Relaxed structures from a DFT study of one HCl molecule on free-standing monolayer h-BN with a six-atom hole (one ring) whose 6 rim atoms each carry one H

They can include metastable forms, forms that only their symmetry keeps from distorting, and reference structures, such as a clean host or a free molecule. Many lattices were held, and may come from another functional. Learned potentials proposed many of the starting structures, and made any amorphous part.

A sheet (33 B, 1 Cl, 7 H and 33 N atoms), relaxed in r2SCAN+rVV10:
74
Lattice="14.9898 0 0 -7.4949 12.9816 0 0 0 14" pbc="T T F"
H 1.514 0.855 5.549
H 0.005 1.956 5.48
H 13.495 0.853 5.669
B 2.538 1.454 5.702
N 0.006 2.943 5.687
N 2.515 2.885 5.726
B 1.266 3.618 5.732
N 3.756 0.726 5.836
B 12.466 1.453 5.78
N 12.488 2.883 5.778
B -1.253 3.617 5.759
B 3.762 3.61 5.836
N 1.26 5.053 5.839
N 6.253 0.721 5.925
N 8.748 0.721 5.943
N 11.247 0.726 5.896
B 5.009 1.444 5.881
B 7.501 1.441 5.936
B 9.993 1.443 5.916
N 5.006 2.885 5.877
N 7.501 2.884 5.94
N 9.996 2.885 5.905
B 6.254 3.606 5.93
B 8.747 3.606 5.941
B 11.24 3.609 5.869
N 3.756 5.048 5.899
N 11.246 5.048 5.916
N -1.248 5.052 5.855
B -2.496 5.771 5.914
B 0.006 5.771 5.876
B 2.508 5.772 5.901
N 0.006 7.21 5.936
N -2.486 11.537 5.947
B -3.737 12.257 5.93
B -1.241 12.258 5.939
N 6.252 5.046 5.968
N 8.749 5.046 5.973
B 5.004 5.768 5.966
B 7.501 5.766 6.001
B 9.997 5.768 5.972
N -2.493 7.21 5.963
N 2.504 7.21 5.962
N 5.002 7.207 6.021
N 9.999 7.207 6.016
B -3.741 7.93 6.002
B -1.243 7.931 5.96
B 1.255 7.931 5.961
B 3.752 7.93 6.01
N -3.738 9.368 6.015
N -1.242 9.372 5.974
N 1.253 9.372 5.981
N 3.749 9.368 6.038
B -2.491 10.094 5.981
B 0.006 10.094 5.97
B 2.502 10.094 6.002
N -4.94 11.511 6.019
N 0.006 11.537 5.957
N 2.497 11.537 5.977
B 1.253 12.258 5.956
B 3.748 12.256 5.983
N 7.501 7.207 6.052
B 6.251 7.925 6.067
B 8.751 7.925 6.059
N 6.255 9.368 6.118
N 8.746 9.369 6.1
B -4.986 10.094 6.052
B 4.996 10.092 6.087
B 7.501 10.063 6.146
N 4.949 11.51 6.082
H -5.811 12.016 6.051
H 5.82 12.014 6.122
H 7.501 11.257 6.203
H 0.077 2.088 7.509
Cl 0.174 1.277 8.52

A sheet (33 B, 1 Cl, 7 H and 33 N atoms), relaxed in r2SCAN+rVV10:
74
Lattice="14.9898 0 0 -7.4949 12.9816 0 0 0 14" pbc="T T F"
H 0.003 1.944 5.486
H 1.506 0.844 5.602
H 13.49 0.844 5.603
B 2.533 1.444 5.732
B 12.462 1.444 5.729
N 0.003 2.933 5.69
N 2.51 2.874 5.746
N 12.485 2.874 5.741
B -1.257 3.607 5.739
B 1.262 3.607 5.742
N 11.243 0.716 5.848
B 3.759 3.599 5.841
B 11.236 3.599 5.835
N -1.251 5.042 5.833
N 1.256 5.042 5.836
N 3.752 0.716 5.852
N 6.25 0.711 5.91
N 8.745 0.711 5.907
B 5.005 1.433 5.88
B 7.498 1.431 5.91
B 9.99 1.433 5.876
N 5.003 2.875 5.874
N 7.498 2.874 5.914
N 9.993 2.875 5.869
B 6.251 3.596 5.913
B 8.744 3.596 5.911
N 3.753 5.038 5.892
N 6.249 5.036 5.947
N 8.746 5.037 5.944
N 11.242 5.038 5.887
B -2.499 5.762 5.887
B 0.003 5.761 5.861
B 2.504 5.762 5.892
B 5.001 5.758 5.947
B 9.994 5.758 5.943
N -2.496 7.2 5.937
N 0.003 7.2 5.915
N 2.501 7.2 5.941
B -1.246 7.922 5.936
B 1.252 7.921 5.938
B 0.003 10.084 5.943
N -2.489 11.527 5.938
N 0.003 11.527 5.928
N 2.494 11.527 5.937
B -3.74 12.246 5.938
B -1.244 12.248 5.922
B 1.25 12.248 5.92
B 3.745 12.246 5.936
B 7.498 5.756 5.974
N 4.999 7.197 5.994
N 7.498 7.197 6.024
N 9.996 7.198 5.991
B -3.744 7.92 5.979
B 3.749 7.92 5.982
B 6.248 7.915 6.036
B 8.747 7.915 6.034
N -3.741 9.358 5.999
N -1.245 9.362 5.952
N 1.251 9.362 5.953
N 3.746 9.358 6
B -4.988 10.083 6.044
B -2.494 10.084 5.966
B 2.499 10.084 5.966
B 4.994 10.083 6.044
N -4.942 11.501 6.032
N 4.947 11.501 6.03
N 6.252 9.358 6.08
N 8.743 9.358 6.079
B 7.498 10.053 6.114
H -5.812 12.006 6.072
H 5.818 12.005 6.068
H 7.498 11.248 6.167
H 0.004 2.067 7.517
Cl 0.017 1.232 8.514

A sheet (33 B, 1 Cl, 7 H and 33 N atoms), relaxed in r2SCAN+rVV10:
74
Lattice="14.9898 0 0 -7.4949 12.9816 0 0 0 14" pbc="T T F"
H 5.808 12.012 5.488
H 13.504 0.887 5.593
H 7.516 11.262 5.634
B 12.472 1.475 5.74
N 4.953 11.519 5.696
N 11.245 0.74 5.76
N 6.26 9.377 5.775
B 5 10.091 5.763
B 7.509 10.073 5.767
B 3.739 12.273 5.756
N 8.75 0.733 5.927
B 9.993 1.457 5.868
N 9.999 2.897 5.909
N 12.494 2.894 5.874
B 11.246 3.62 5.914
N 5.006 7.219 5.929
N 7.504 7.219 5.916
B 3.755 7.939 5.927
B 6.255 7.933 5.876
B 8.754 7.937 5.926
N 3.754 9.379 5.866
N 8.749 9.381 5.896
B 2.505 10.106 5.894
N 2.5 11.551 5.864
B 1.253 12.272 5.927
N 6.258 0.733 6.042
B 7.503 1.454 5.991
N 7.504 2.896 5.993
B -1.241 3.621 5.966
B 6.256 3.617 6.023
B 8.75 3.617 5.957
N -1.243 5.064 5.975
N 1.261 5.064 6.039
N 3.759 5.06 6.036
N 6.255 5.058 5.993
N 8.752 5.058 5.964
N 11.249 5.059 5.953
B -2.49 5.782 5.965
B 0.009 5.781 6.005
B 2.508 5.781 6.022
B 5.006 5.778 5.989
B 7.504 5.777 5.96
B 10.002 5.779 5.96
N -2.489 7.222 5.977
N 0.01 7.224 5.995
N 2.508 7.222 5.98
N 10.002 7.22 5.961
B -3.737 7.942 5.972
B -1.239 7.944 5.99
B 1.258 7.944 5.978
N -3.735 9.38 5.991
N -1.238 9.385 6.001
N 1.259 9.386 5.955
B -4.983 10.104 5.989
B -2.488 10.106 6.018
B 0.009 10.107 5.982
N 0.009 11.55 5.985
B -1.238 12.27 6.03
N 3.76 0.737 6.133
B 5.012 1.455 6.086
H 0.004 1.946 6.095
N 2.514 2.895 6.123
N 5.009 2.897 6.073
N 0.006 2.952 6.059
B 1.257 3.621 6.081
B 3.762 3.62 6.081
N -4.939 11.517 6.087
N -2.482 11.549 6.053
H -5.811 12.019 6.126
B -3.734 12.266 6.099
H 1.5 0.872 6.214
B 2.535 1.468 6.162
H 5.705 11.96 7.525
Cl 6.417 12.413 8.512

A sheet (33 B, 1 Cl, 7 H and 33 N atoms), relaxed in r2SCAN+rVV10:
74
Lattice="14.9898 0 0 -7.4949 12.9816 0 0 0 14" pbc="T T F"
Cl 0.053 1.212 5.484
H 0.027 2.033 6.492
H 7.507 11.22 7.793
B 6.256 7.888 7.938
B 8.756 7.888 7.942
N 6.261 9.331 7.887
N 8.752 9.331 7.896
B 7.507 10.026 7.854
B -4.979 10.056 7.937
B 5.002 10.056 7.917
N 4.956 11.474 7.921
H -5.803 11.978 7.921
H 5.827 11.978 7.879
N 8.754 0.684 8.048
N 6.258 5.01 8.032
N 8.755 5.01 8.029
B 5.01 5.731 8.035
B 7.506 5.729 8.002
B 10.003 5.731 8.031
N -2.487 7.173 8.04
N 2.51 7.173 8.04
N 5.008 7.17 7.983
N 7.506 7.17 7.952
N 10.005 7.17 7.986
B -3.735 7.893 7.998
B -1.238 7.894 8.041
B 1.26 7.894 8.039
B 3.758 7.893 7.993
N -3.732 9.331 7.979
N -1.237 9.335 8.022
N 1.259 9.335 8.016
N 3.755 9.331 7.965
B -2.486 10.057 8.01
B 0.011 10.057 8.025
B 2.508 10.057 7.997
N -4.932 11.474 7.957
N -2.48 11.5 8.038
N 0.011 11.5 8.035
N 2.503 11.5 8.019
B -3.731 12.219 8.046
B -1.236 12.221 8.047
B 1.258 12.221 8.037
B 3.754 12.219 8.017
N 3.761 0.688 8.136
N 6.259 0.684 8.059
N 11.252 0.688 8.107
B 5.014 1.406 8.1
B 7.506 1.404 8.053
B 9.999 1.406 8.081
N 5.011 2.848 8.11
N 7.506 2.847 8.053
N 10.002 2.848 8.095
B 6.26 3.569 8.063
B 8.753 3.569 8.057
B 11.245 3.572 8.135
N 3.762 5.011 8.096
N 11.251 5.011 8.088
B -2.49 5.734 8.091
B 0.012 5.734 8.126
B 2.513 5.735 8.097
N 0.011 7.173 8.066
B 12.472 1.416 8.235
N 12.494 2.846 8.231
B -1.248 3.58 8.247
B 3.768 3.572 8.15
N -1.242 5.015 8.152
N 1.265 5.016 8.157
B 2.543 1.416 8.266
N 2.52 2.847 8.253
N 0.012 2.906 8.311
B 1.272 3.58 8.257
H 1.517 0.816 8.404
H 13.5 0.815 8.363
H 0.012 1.919 8.516
